Relaxed surfaces of LaTmSiO5 (C2/c)

Miller indices refer to the conventional cell with roughly a = 14.5 Å, b = 6.8 Å, c = 10.6 Å, beta = 122.2°. A slab's termination, or an adsorbate's site, needn't be the most stable one. Unless it was free, the lattice is the bulk crystal's, which may come from another functional.

A (10-1) slab with OH added as an adsorbate (1 H, 8 La, 41 O, 8 Si and 8 Tm atoms, net moment 1 μB), relaxed in r2SCAN with the first 42 atoms held:
66
Lattice="6.7718 0 0 0 12.6538 0 0 0 25.7687" pbc="T T F"
O 2.315 3.607 6.825
O 1.071 9.933 6.825
La 1.845 1.425 7.207
O 3.491 6.095 7.233
La 1.541 7.752 7.207
O 6.667 12.422 7.233
O 3.973 1.163 7.839
Si 2.637 4.83 7.808
O 6.184 7.49 7.839
Si 0.749 11.157 7.808
O 1.194 5.468 8.344
O 2.192 11.795 8.344
Tm 5.617 5.525 8.542
Tm 4.54 11.852 8.542
O 3.565 4.427 9.129
O 6.593 10.754 9.129
O 6.148 3.316 9.203
O 4.009 9.643 9.203
O 1.845 2.091 9.514
O 1.541 8.418 9.514
Tm 4.158 2.336 9.665
Tm 5.999 8.663 9.665
Si 0.466 2.662 10.243
Si 2.92 8.989 10.243
O 4.071 0.114 10.351
O 6.086 6.44 10.351
O 6.593 1.285 10.83
La 1.704 5.959 10.776
O 3.565 7.612 10.83
La 1.682 12.285 10.776
O 0.846 3.725 11.4
O 2.54 10.052 11.4
O 4.232 2.602 11.868
O 5.926 8.929 11.868
O 3.207 5.042 12.439
O 0.179 11.369 12.439
La 5.09 0.368 12.493
La 5.067 6.695 12.493
O 0.686 6.213 12.918
O 2.7 12.54 12.918
Si 3.852 3.665 13.026
Si 6.305 9.992 13.026
Tm 0.722 3.811 13.503
Tm 2.635 10.343 13.631
O 5.225 4.228 13.77
O 4.922 10.553 13.751
O 0.161 1.758 14.005
O 2.73 2.946 14.001
O 0.626 9.415 14.088
O 3.084 8.311 14.491
Tm 2.256 0.799 14.741
O 5.545 7.312 14.716
O 4.598 0.923 15.004
O 0.833 5.268 15.013
Tm 1.052 7.382 14.953
Si 6.087 1.522 15.426
O 2.852 11.497 15.445
Si 4.244 7.871 15.589
O 0.161 0.264 16.031
La 4.996 11.268 16.078
La 5.518 5.112 16.193
O 6.026 2.855 16.308
O 3.692 6.547 16.336
O 4.739 9.086 16.522
O 0.25 6.966 16.967
H 6.502 7.682 17.35

A (10-1) slab with OH added as an adsorbate (1 H, 8 La, 41 O, 8 Si and 8 Tm atoms, net moment 1 μB), relaxed in r2SCAN with the first 42 atoms held:
66
Lattice="6.7718 0 0 0 12.6538 0 0 0 25.7687" pbc="T T F"
O 2.315 3.607 6.825
O 1.071 9.933 6.825
La 1.845 1.425 7.207
O 3.491 6.095 7.233
La 1.541 7.752 7.207
O 6.667 12.422 7.233
O 3.973 1.163 7.839
Si 2.637 4.83 7.808
O 6.184 7.49 7.839
Si 0.749 11.157 7.808
O 1.194 5.468 8.344
O 2.192 11.795 8.344
Tm 5.617 5.525 8.542
Tm 4.54 11.852 8.542
O 3.565 4.427 9.129
O 6.593 10.754 9.129
O 6.148 3.316 9.203
O 4.009 9.643 9.203
O 1.845 2.091 9.514
O 1.541 8.418 9.514
Tm 4.158 2.336 9.665
Tm 5.999 8.663 9.665
Si 0.466 2.662 10.243
Si 2.92 8.989 10.243
O 4.071 0.114 10.351
O 6.086 6.44 10.351
O 6.593 1.285 10.83
La 1.704 5.959 10.776
O 3.565 7.612 10.83
La 1.682 12.285 10.776
O 0.846 3.725 11.4
O 2.54 10.052 11.4
O 4.232 2.602 11.868
O 5.926 8.929 11.868
O 3.207 5.042 12.439
O 0.179 11.369 12.439
La 5.09 0.368 12.493
La 5.067 6.695 12.493
O 0.686 6.213 12.918
O 2.7 12.54 12.918
Si 3.852 3.665 13.026
Si 6.305 9.992 13.026
Tm 2.615 10.3 13.538
Tm 0.752 3.991 13.626
O 5.236 4.219 13.755
O 4.933 10.571 13.785
O 0.648 9.311 14.023
O 2.76 3.037 14.068
O 3.221 8.226 14.094
O 0.257 1.874 14.336
Tm 2.312 0.898 14.745
Tm 1.157 7.137 14.723
O 4.592 0.868 14.848
O 5.575 7.209 14.937
O 0.566 5.167 15.431
Si 4.123 7.849 15.44
O 2.591 11.429 15.371
Si 5.969 1.486 15.562
O 3.255 6.587 16.008
La 5.202 4.924 16.075
La 4.79 11.301 16.188
O 6.624 0.194 16.303
O 4.394 9.081 16.43
O 5.579 2.748 16.467
O 2.79 0.236 16.93
H 1.903 12.607 17.212

A (10-1) slab (8 La, 40 O, 8 Si and 8 Tm atoms), relaxed in r2SCAN with the first 42 atoms held:
64
Lattice="6.7718 0 0 0 12.6538 0 0 0 25.7687" pbc="T T F"
O 2.315 3.607 6.825
O 1.071 9.933 6.825
La 1.845 1.425 7.207
O 3.491 6.095 7.233
La 1.541 7.752 7.207
O 6.667 12.422 7.233
O 3.973 1.163 7.839
Si 2.637 4.83 7.808
O 6.184 7.49 7.839
Si 0.749 11.157 7.808
O 1.194 5.468 8.344
O 2.192 11.795 8.344
Tm 5.617 5.525 8.542
Tm 4.54 11.852 8.542
O 3.565 4.427 9.129
O 6.593 10.754 9.129
O 6.148 3.316 9.203
O 4.009 9.643 9.203
O 1.845 2.091 9.514
O 1.541 8.418 9.514
Tm 4.158 2.336 9.665
Tm 5.999 8.663 9.665
Si 0.466 2.662 10.243
Si 2.92 8.989 10.243
O 4.071 0.114 10.351
O 6.086 6.44 10.351
O 6.593 1.285 10.83
La 1.704 5.959 10.776
O 3.565 7.612 10.83
La 1.682 12.285 10.776
O 0.846 3.725 11.4
O 2.54 10.052 11.4
O 4.232 2.602 11.868
O 5.926 8.929 11.868
O 3.207 5.042 12.439
O 0.179 11.369 12.439
La 5.09 0.368 12.493
La 5.067 6.695 12.493
O 0.686 6.213 12.918
O 2.7 12.54 12.918
Si 3.852 3.665 13.026
Si 6.305 9.992 13.026
Tm 0.771 3.992 13.605
Tm 2.614 10.319 13.604
O 5.23 4.236 13.755
O 4.928 10.563 13.755
O 0.178 1.899 14.143
O 2.761 3.011 14.064
O 3.207 8.227 14.139
O 0.624 9.337 14.065
Tm 2.231 0.804 14.724
Tm 1.154 7.131 14.725
O 4.577 0.86 14.923
O 5.578 7.186 14.924
O 0.585 5.164 15.429
O 2.796 11.492 15.429
Si 6.018 1.498 15.463
Si 4.135 7.825 15.46
O 0.096 0.235 16.044
O 3.281 6.561 16.037
La 5.227 4.905 16.064
La 4.926 11.232 16.065
O 5.692 2.724 16.442
O 4.459 9.048 16.444

A (10-1) slab (8 La, 40 O, 8 Si and 8 Tm atoms), relaxed in HSE06+D4 with the first 42 atoms held:
64
Lattice="6.7718 0 0 0 12.6538 0 0 0 25.7687" pbc="T T F"
O 2.315 3.607 6.825
O 1.071 9.933 6.825
La 1.845 1.425 7.207
O 3.491 6.095 7.233
La 1.541 7.752 7.207
O 6.667 12.422 7.233
O 3.973 1.163 7.839
Si 2.637 4.83 7.808
O 6.184 7.49 7.839
Si 0.749 11.157 7.808
O 1.194 5.468 8.344
O 2.192 11.795 8.344
Tm 5.617 5.525 8.542
Tm 4.54 11.852 8.542
O 3.565 4.427 9.129
O 6.593 10.754 9.129
O 6.148 3.316 9.203
O 4.009 9.643 9.203
O 1.845 2.091 9.514
O 1.541 8.418 9.514
Tm 4.158 2.336 9.665
Tm 5.999 8.663 9.665
Si 0.466 2.662 10.243
Si 2.92 8.989 10.243
O 4.071 0.114 10.351
O 6.086 6.44 10.351
O 6.593 1.285 10.83
La 1.704 5.959 10.776
O 3.565 7.612 10.83
La 1.682 12.285 10.776
O 0.846 3.725 11.4
O 2.54 10.052 11.4
O 4.232 2.602 11.868
O 5.926 8.929 11.868
O 3.207 5.042 12.439
O 0.179 11.369 12.439
La 5.09 0.368 12.493
La 5.067 6.695 12.493
O 0.686 6.213 12.918
O 2.7 12.54 12.918
Si 3.852 3.665 13.026
Si 6.305 9.992 13.026
Tm 0.774 3.993 13.595
Tm 2.612 10.32 13.595
O 5.229 4.243 13.747
O 4.929 10.57 13.747
O 0.181 1.9 14.124
O 2.762 3.016 14.063
O 3.205 8.227 14.124
O 0.624 9.343 14.063
Tm 2.231 0.804 14.711
Tm 1.154 7.131 14.711
O 4.583 0.859 14.891
O 5.575 7.186 14.891
Si 6.016 1.502 15.437
O 0.582 5.173 15.413
Si 4.142 7.829 15.437
O 2.804 11.5 15.413
O 0.085 0.236 16.02
La 5.233 4.909 16.026
O 3.301 6.563 16.02
La 4.925 11.236 16.026
O 5.683 2.73 16.409
O 4.475 9.056 16.409

A (10-1) slab with OH added as an adsorbate (1 H, 8 La, 41 O, 8 Si and 8 Tm atoms, net moment 1 μB), relaxed in HSE06+D4 with the first 42 atoms held:
66
Lattice="6.7718 0 0 0 12.6538 0 0 0 25.7687" pbc="T T F"
O 2.315 3.607 6.825
O 1.071 9.933 6.825
La 1.845 1.425 7.207
O 3.491 6.095 7.233
La 1.541 7.752 7.207
O 6.667 12.422 7.233
O 3.973 1.163 7.839
Si 2.637 4.83 7.808
O 6.184 7.49 7.839
Si 0.749 11.157 7.808
O 1.194 5.468 8.344
O 2.192 11.795 8.344
Tm 5.617 5.525 8.542
Tm 4.54 11.852 8.542
O 3.565 4.427 9.129
O 6.593 10.754 9.129
O 6.148 3.316 9.203
O 4.009 9.643 9.203
O 1.845 2.091 9.514
O 1.541 8.418 9.514
Tm 4.158 2.336 9.665
Tm 5.999 8.663 9.665
Si 0.466 2.662 10.243
Si 2.92 8.989 10.243
O 4.071 0.114 10.351
O 6.086 6.44 10.351
O 6.593 1.285 10.83
La 1.704 5.959 10.776
O 3.565 7.612 10.83
La 1.682 12.285 10.776
O 0.846 3.725 11.4
O 2.54 10.052 11.4
O 4.232 2.602 11.868
O 5.926 8.929 11.868
O 3.207 5.042 12.439
O 0.179 11.369 12.439
La 5.09 0.368 12.493
La 5.067 6.695 12.493
O 0.686 6.213 12.918
O 2.7 12.54 12.918
Si 3.852 3.665 13.026
Si 6.305 9.992 13.026
Tm 2.612 10.302 13.53
Tm 0.753 3.994 13.619
O 5.234 4.226 13.747
O 4.935 10.578 13.778
O 0.647 9.315 14.021
O 2.76 3.041 14.065
O 3.218 8.226 14.078
O 0.26 1.871 14.324
Tm 2.316 0.902 14.726
Tm 1.156 7.137 14.71
O 4.598 0.868 14.817
O 5.569 7.208 14.903
O 0.561 5.174 15.416
Si 4.128 7.854 15.417
O 2.595 11.437 15.36
Si 5.964 1.491 15.542
La 5.204 4.929 16.039
O 3.27 6.59 15.991
La 4.79 11.304 16.148
O 6.603 0.199 16.291
O 5.565 2.758 16.432
O 4.409 9.088 16.397
O 2.79 0.211 16.897
H 1.907 12.584 17.184
